Relaxed surfaces of YAl3N4 (Cm)

Miller indices refer to the conventional cell with roughly a = 11.8 Å, b = 3.2 Å, c = 5.7 Å, beta = 118.3°. A slab's termination, or an adsorbate's site, needn't be the most stable one. Unless it was free, the lattice is the bulk crystal's, which may come from another functional.

A (010) slab (21 Al, 28 N and 7 Y atoms), relaxed in LDA:
56
Lattice="5.6935 0 0 0.0742 10.2886 0 0 0 25.0396" pbc="T T F"
Y 0.161 0.088 7.273
N 4.037 6.004 7.416
N 3.864 0.595 7.869
N 5.539 3.259 7.938
Al 5.473 5.071 7.908
Al 4.124 7.688 8.027
N 5.74 8.435 8
Al 3.984 2.349 8.182
N 1.137 0.738 9.046
Y 2.816 5.185 9.023
Al 0.954 2.56 9.313
N 0.75 5.755 9.323
N 2.849 8.243 9.335
Al 2.878 10.241 9.259
N 2.792 3.022 9.404
Al 0.953 7.649 9.372
Y 5.695 10.282 10.715
N 3.893 5.799 10.786
N 3.497 0.509 10.939
N 5.585 3.025 10.929
Al 5.591 5.06 10.903
Al 3.831 7.659 10.943
Al 3.659 2.406 10.988
N 5.698 8.096 10.962
N 0.957 0.603 12.52
Al 0.876 2.465 12.52
N 2.742 2.948 12.52
Y 2.798 5.143 12.52
N 0.673 5.638 12.52
Al 0.867 7.56 12.52
N 2.793 8.149 12.52
Al 2.753 10.185 12.52
N 3.497 0.509 14.1
Al 3.659 2.406 14.051
N 5.585 3.025 14.11
Al 5.591 5.06 14.137
Al 3.831 7.659 14.096
N 5.698 8.096 14.077
N 3.893 5.799 14.254
Y 5.695 10.282 14.324
N 2.792 3.022 15.636
Al 0.954 2.56 15.726
N 0.75 5.755 15.717
Al 0.953 7.649 15.667
N 2.849 8.243 15.705
Al 2.878 10.241 15.781
N 1.137 0.738 15.993
Y 2.816 5.185 16.017
Al 3.984 2.349 16.858
Al 4.124 7.688 17.013
N 5.74 8.435 17.039
N 5.539 3.259 17.102
Al 5.473 5.071 17.132
N 3.864 0.595 17.17
N 4.037 6.004 17.624
Y 0.161 0.088 17.766

A (31-3) slab (21 Al, 28 N and 7 Y atoms), relaxed in LDA with the first 24 atoms held:
56
Lattice="7.6206 0 0 0.7025 7.6159 0 0 0 25.4547" pbc="T T F"
N 3.193 2.139 10.927
Al 4.422 0.691 11.036
N 2.804 5.26 11.047
N 6.138 1.541 11.102
Al 4.144 3.776 11.057
Al 1.04 4.359 11.1
Y 8.307 7.532 11.114
N 7.359 5.66 11.251
N 5.268 4.024 12.565
Al 6.497 2.576 12.675
N 0.592 3.426 12.741
Al 6.219 5.66 12.695
Al 3.115 6.243 12.739
N 4.879 7.145 12.685
Y 2.059 1.801 12.753
N 1.813 7.545 12.89
N 7.343 5.908 14.204
N 6.251 1.414 14.323
Al 0.951 4.461 14.313
Al 8.294 7.545 14.334
Al 4.487 0.512 14.377
Y 4.133 3.686 14.391
N 2.667 5.311 14.379
N 3.186 1.814 14.528
Y 4.319 3.705 7.476
N 3.162 1.996 7.817
N 7.651 5.89 7.764
N 2.945 5.181 8.043
Al 8.188 7.593 8.023
N 6.24 1.303 8.058
Al 4.482 0.865 8.231
Al 1.256 4.644 8.185
N 1.208 0.24 9.26
Al 2.1 1.922 9.325
Y 6.235 5.611 9.397
Al 3.116 6.379 9.424
Al 6.564 2.48 9.501
N 0.723 3.335 9.465
N 5.206 3.741 9.469
N 4.776 7.265 9.531
N 1.045 0.148 15.921
N 0.722 3.266 15.9
Al 3.034 6.356 15.896
N 4.724 7.171 15.944
Al 1.996 1.774 15.974
Al 6.616 2.315 16.013
N 5.35 3.672 16.255
Y 6.322 5.651 16.258
Al 4.418 0.869 17.164
Al 1.245 4.443 17.292
N 2.928 5.106 17.306
N 6.182 1.086 17.364
Al 3.917 3.619 17.354
N 3.051 2.018 17.527
N 7.704 5.629 17.903
Y 0.937 7.55 17.983

A (10-1) slab (12 Al, 16 N and 4 Y atoms), relaxed in LDA with the first 16 atoms held:
32
Lattice="3.2465 0 0 0 10.2889 0 0 0 25.0259" pbc="T T F"
Al 1.623 0.008 10.509
N 1.623 2.008 10.497
Y 1.623 5.114 10.575
N 1.623 7.303 10.561
N 0 9.725 11.307
Al 0 7.827 11.434
Al 0 2.527 11.508
N 0 4.366 11.682
N 0 7.132 13.343
N 0 2.138 13.408
Al 0 5.132 13.355
Y 0 10.238 13.422
N 1.623 4.56 14.153
Al 1.623 2.662 14.28
Al 1.623 7.651 14.355
N 1.623 9.489 14.529
Y 0 10.157 7.49
N 0 1.893 7.917
Al 0 5.241 7.909
N 0 7.048 8.008
N 1.623 4.44 8.331
Al 1.623 2.49 8.578
Al 1.623 7.695 8.727
N 1.623 9.587 8.736
N 1.623 1.891 16.008
Al 1.623 0.028 16.225
N 1.623 7.328 16.298
Y 1.623 4.986 16.474
Al 0 8.164 16.718
Al 0 2.321 16.817
N 0 9.937 17.021
N 0 3.994 17.354

A (11-1) slab (12 Al, 16 N and 4 Y atoms), relaxed in LDA with the first 16 atoms held:
32
Lattice="6.0822 0 0 -2.5856 5.5435 0 0 0 24.8084" pbc="T T F"
Al 4.705 2.864 10.533
N 3.165 3.979 10.47
Al 0.468 5.497 10.57
N 1.423 0.817 10.656
Al 6.076 0.006 11.485
N 4.397 1.092 11.479
Y 1.744 2.708 11.518
N -0.094 3.897 11.511
N -2.05 5.334 13.29
Al 3.92 1.309 13.39
Al -0.511 4.219 13.353
N 2.289 2.172 13.477
Al 0.86 1.361 14.305
N -0.819 2.447 14.299
Y 2.61 4.063 14.338
N 0.773 5.252 14.331
N -2.044 4.946 7.622
N 2.39 2.504 7.834
Al 3.778 1.482 8.138
Al -0.534 4.172 8.064
Y 0.864 1.26 8.56
Al 2.689 4.139 8.568
N 0.961 5.213 8.669
N -0.908 2.505 8.762
N 1.384 1.014 16.158
Al 4.783 2.575 16.206
Al 0.425 5.501 16.162
N 3.15 3.519 16.462
Al 1.541 2.746 16.757
N 4.459 0.868 16.867
N 0.048 3.753 16.878
Y 3.57 5.374 17.469
